Relaxed structures from a DFT study of these cases:
- pseudomorphic Mo on Rh(111)
- Mo (Im-3m)

They can include metastable forms and reference structures, such as a clean host or a free molecule. Learned potentials proposed many of the starting structures, and made any amorphous part.

Whole layers (MoRh8, net moment 0.4 μB), relaxed in r2SCAN+rVV10 with the first 2 atoms held:
9
Lattice="2.6787 0 0 1.3393 2.3198 0 0 0 37.3" pbc="T T F"
Rh 1.339 0.773 2
Rh 2.679 1.547 4.187
Rh 0 0 6.351
Rh 1.339 0.773 8.551
Rh 2.679 1.547 10.739
Rh 0 0 12.918
Rh 1.34 0.773 15.096
Rh 2.679 1.547 17.373
Mo 0 0 19.521

Whole layers (MoRh8, net moment 0.3 μB), relaxed in r2SCAN+rVV10 with the first 2 atoms held:
9
Lattice="2.6787 0 0 1.3393 2.3198 0 0 0 37.3" pbc="T T F"
Rh 1.339 0.773 2
Rh 2.679 1.547 4.187
Rh 0 0 6.352
Rh 1.34 0.773 8.552
Rh 2.679 1.546 10.74
Rh 1.34 2.319 12.922
Rh 1.341 0.773 15.103
Rh 2.68 1.546 17.358
Mo 1.341 0.773 19.49

Whole layers (MoRh8), relaxed in PBEsol with the first 2 atoms held:
9
Lattice="2.673 0 0 1.3365 2.3149 0 0 0 37.2213" pbc="T T F"
Rh 1.337 0.772 1.996
Rh 2.673 1.543 4.178
Rh 0 0 6.34
Rh 1.336 0.772 8.533
Rh 2.673 1.544 10.716
Rh 2.673 0 12.894
Rh 1.336 0.772 15.069
Rh 2.673 1.544 17.314
Mo 1.336 0.772 19.44

Whole layers (MoRh8), relaxed in rev-vdW-DF2 with the first 2 atoms held:
9
Lattice="2.6953 0 0 1.3476 2.3342 0 0 0 37.5313" pbc="T T F"
Rh 1.348 0.778 2.012
Rh 2.695 1.556 4.213
Rh 0 0 6.392
Rh 1.348 0.778 8.604
Rh 2.696 1.556 10.805
Rh 1.348 2.334 13.001
Rh 1.348 0.778 15.195
Rh 2.696 1.556 17.459
Mo 1.348 0.778 19.598

Whole layers (MoRh8), relaxed in RPBE with the first 2 atoms held:
9
Lattice="2.725 0 0 1.3625 2.36 0 0 0 37.946" pbc="T T F"
Rh 1.363 0.787 2.035
Rh 2.725 1.573 4.26
Rh 1.363 2.36 6.461
Rh 1.364 0.786 8.698
Rh 2.727 1.572 10.923
Rh 1.365 2.358 13.143
Rh 1.366 0.785 15.36
Rh 2.729 1.571 17.66
Mo 1.366 0.785 19.805

Whole layers (Mo2Rh8, net moment 0.4 μB), relaxed in r2SCAN+rVV10 with the first 2 atoms held:
10
Lattice="2.6787 0 0 1.3393 2.3198 0 0 0 37.3" pbc="T T F"
Rh 1.339 0.773 2
Rh 2.679 1.547 4.187
Rh 2.679 0.001 6.355
Rh 1.339 0.775 8.552
Rh 2.679 1.549 10.741
Rh 2.679 0.003 12.921
Rh 1.341 0.777 15.111
Rh 2.681 1.55 17.345
Mo 1.342 0.777 19.51
Mo 2.68 1.55 21.957

Whole layers (Mo2Rh8, net moment 0.4 μB), relaxed in r2SCAN+rVV10 with the first 2 atoms held:
10
Lattice="2.6787 0 0 1.3393 2.3198 0 0 0 37.3" pbc="T T F"
Rh 1.339 0.773 2
Rh 2.679 1.547 4.187
Rh 1.339 2.318 6.354
Rh 1.339 0.768 8.551
Rh 2.678 1.54 10.74
Rh 1.338 2.314 12.92
Rh 1.334 0.771 15.109
Rh 2.678 1.542 17.341
Mo 1.36 0.753 19.527
Mo 2.485 0.301 21.952

Whole layers (Mo2Rh8), relaxed in PBEsol with the first 2 atoms held:
10
Lattice="2.673 0 0 1.3365 2.3149 0 0 0 37.2213" pbc="T T F"
Rh 1.337 0.772 1.996
Rh 2.673 1.543 4.178
Rh 2.673 0 6.341
Rh 1.336 0.772 8.533
Rh 2.672 1.544 10.717
Rh 2.672 0.001 12.894
Rh 1.335 0.772 15.079
Rh 2.671 1.543 17.305
Mo 1.334 0.771 19.465
Mo 2.67 1.544 21.888

Whole layers (Mo2Rh8), relaxed in rev-vdW-DF2 with the first 2 atoms held:
10
Lattice="2.6953 0 0 1.3476 2.3342 0 0 0 37.5313" pbc="T T F"
Rh 1.348 0.778 2.012
Rh 2.695 1.556 4.213
Rh 0 0 6.393
Rh 1.348 0.778 8.603
Rh 2.695 1.556 10.804
Rh 0.001 0.001 12.998
Rh 1.349 0.779 15.201
Rh 2.697 1.557 17.448
Mo 1.349 0.779 19.617
Mo 2.697 1.558 22.052

Whole layers (Mo2Rh8), relaxed in RPBE with the first 2 atoms held:
10
Lattice="2.725 0 0 1.3625 2.36 0 0 0 37.946" pbc="T T F"
Rh 1.363 0.787 2.035
Rh 2.725 1.573 4.26
Rh 2.724 0.001 6.461
Rh 1.361 0.788 8.697
Rh 2.724 1.576 10.924
Rh 2.724 0.003 13.142
Rh 1.362 0.789 15.369
Rh 2.725 1.576 17.648
Mo 1.362 0.789 19.829
Mo 2.724 1.575 22.281

Whole layers (Mo3Rh8, net moment 0.4 μB), relaxed in r2SCAN+rVV10 with the first 2 atoms held:
11
Lattice="2.6787 0 0 1.3393 2.3198 0 0 0 37.3" pbc="T T F"
Rh 1.339 0.773 2
Rh 2.679 1.547 4.187
Rh 1.339 2.319 6.354
Rh 1.339 0.773 8.552
Rh 2.679 1.544 10.74
Rh 1.339 2.318 12.92
Rh 1.339 0.773 15.108
Rh 2.69 1.535 17.347
Mo 1.365 0.751 19.518
Mo 1.899 1.86 21.982
Mo 3.477 1.987 24.365

Whole layers (Mo3Rh8, net moment 0.4 μB), relaxed in r2SCAN+rVV10 with the first 2 atoms held:
11
Lattice="2.6787 0 0 1.3393 2.3198 0 0 0 37.3" pbc="T T F"
Rh 1.339 0.773 2
Rh 2.679 1.547 4.187
Rh 2.678 0 6.354
Rh 1.339 0.773 8.552
Rh 2.679 1.548 10.74
Rh 2.678 0 12.919
Rh 1.338 0.772 15.107
Rh 2.683 1.558 17.347
Mo 1.355 0.806 19.512
Mo 2.588 1.146 21.98
Mo 2.271 2.2 24.365

Whole layers (Mo3Rh8), relaxed in PBEsol with the first 2 atoms held:
11
Lattice="2.673 0 0 1.3365 2.3149 0 0 0 37.2213" pbc="T T F"
Rh 1.337 0.772 1.996
Rh 2.673 1.543 4.178
Rh 0 0 6.34
Rh 1.337 0.771 8.532
Rh 2.673 1.544 10.715
Rh 1.337 2.314 12.892
Rh 1.336 0.77 15.075
Rh 2.677 1.553 17.307
Mo 1.35 0.8 19.464
Mo 2.602 1.173 21.917
Mo 2.342 2.249 24.284

Whole layers (Mo3Rh8), relaxed in rev-vdW-DF2 with the first 2 atoms held:
11
Lattice="2.6953 0 0 1.3476 2.3342 0 0 0 37.5313" pbc="T T F"
Rh 1.348 0.778 2.012
Rh 2.695 1.556 4.213
Rh 2.695 0 6.392
Rh 1.348 0.778 8.603
Rh 2.696 1.558 10.805
Rh 0 0 12.999
Rh 1.347 0.778 15.2
Rh 2.7 1.568 17.452
Mo 1.364 0.81 19.622
Mo 2.613 1.175 22.085
Mo 2.335 2.239 24.461

Whole layers (Mo3Rh8), relaxed in RPBE with the first 2 atoms held:
11
Lattice="2.725 0 0 1.3625 2.36 0 0 0 37.946" pbc="T T F"
Rh 1.363 0.787 2.035
Rh 2.725 1.573 4.26
Rh 1.363 2.36 6.461
Rh 1.363 0.785 8.697
Rh 2.726 1.573 10.923
Rh 1.364 2.358 13.141
Rh 1.363 0.783 15.366
Rh 2.731 1.581 17.651
Mo 1.38 0.814 19.832
Mo 2.637 1.186 22.313
Mo 2.339 2.253 24.693

Whole layers (MoRh8, net moment 0.4 μB), relaxed in r2SCAN+rVV10 with the first 2 atoms held:
9
Lattice="2.6787 0 0 1.3393 2.3198 0 0 0 37.3" pbc="T T F"
Rh 1.339 0.773 2
Rh 2.679 1.547 4.187
Rh 0 0 6.353
Rh 1.34 0.774 8.554
Rh 2.679 1.548 10.733
Rh 0.001 0.001 12.914
Rh 1.34 0.775 15.169
Mo 2.68 1.548 17.4
Rh 0.001 0.002 19.532

Whole layers (MoRh8, net moment 0.4 μB), relaxed in r2SCAN+rVV10 with the first 2 atoms held:
9
Lattice="2.6787 0 0 1.3393 2.3198 0 0 0 37.3" pbc="T T F"
Rh 1.339 0.773 2
Rh 2.679 1.547 4.187
Rh 0 0 6.354
Rh 1.339 0.773 8.555
Rh 2.679 1.546 10.734
Rh 0 0 12.912
Rh 1.339 0.773 15.181
Mo 2.678 1.547 17.38
Rh 1.339 0.773 19.486

Whole layers (MoRh8), relaxed in PBEsol with the first 2 atoms held:
9
Lattice="2.673 0 0 1.3365 2.3149 0 0 0 37.2213" pbc="T T F"
Rh 1.337 0.772 1.996
Rh 2.673 1.543 4.178
Rh 0 0 6.341
Rh 1.337 0.772 8.536
Rh 2.673 1.543 10.711
Rh 0 0 12.884
Rh 1.337 0.772 15.145
Mo 2.673 1.543 17.339
Rh 1.336 0.772 19.437

Whole layers (MoRh8), relaxed in rev-vdW-DF2 with the first 2 atoms held:
9
Lattice="2.6953 0 0 1.3476 2.3342 0 0 0 37.5313" pbc="T T F"
Rh 1.348 0.778 2.012
Rh 2.695 1.556 4.213
Rh 0 0 6.394
Rh 1.348 0.778 8.606
Rh 2.695 1.556 10.799
Rh 0 0 12.991
Rh 1.348 0.778 15.272
Mo 2.695 1.556 17.477
Rh 1.348 0.778 19.588

Whole layers (MoRh8), relaxed in RPBE with the first 2 atoms held:
9
Lattice="2.725 0 0 1.3625 2.36 0 0 0 37.946" pbc="T T F"
Rh 1.363 0.787 2.035
Rh 2.725 1.573 4.26
Rh 2.724 0 6.462
Rh 1.363 0.787 8.701
Rh 2.726 1.572 10.918
Rh 1.364 2.359 13.133
Rh 1.363 0.786 15.449
Mo 2.726 1.573 17.666
Rh 1.363 0.786 19.791
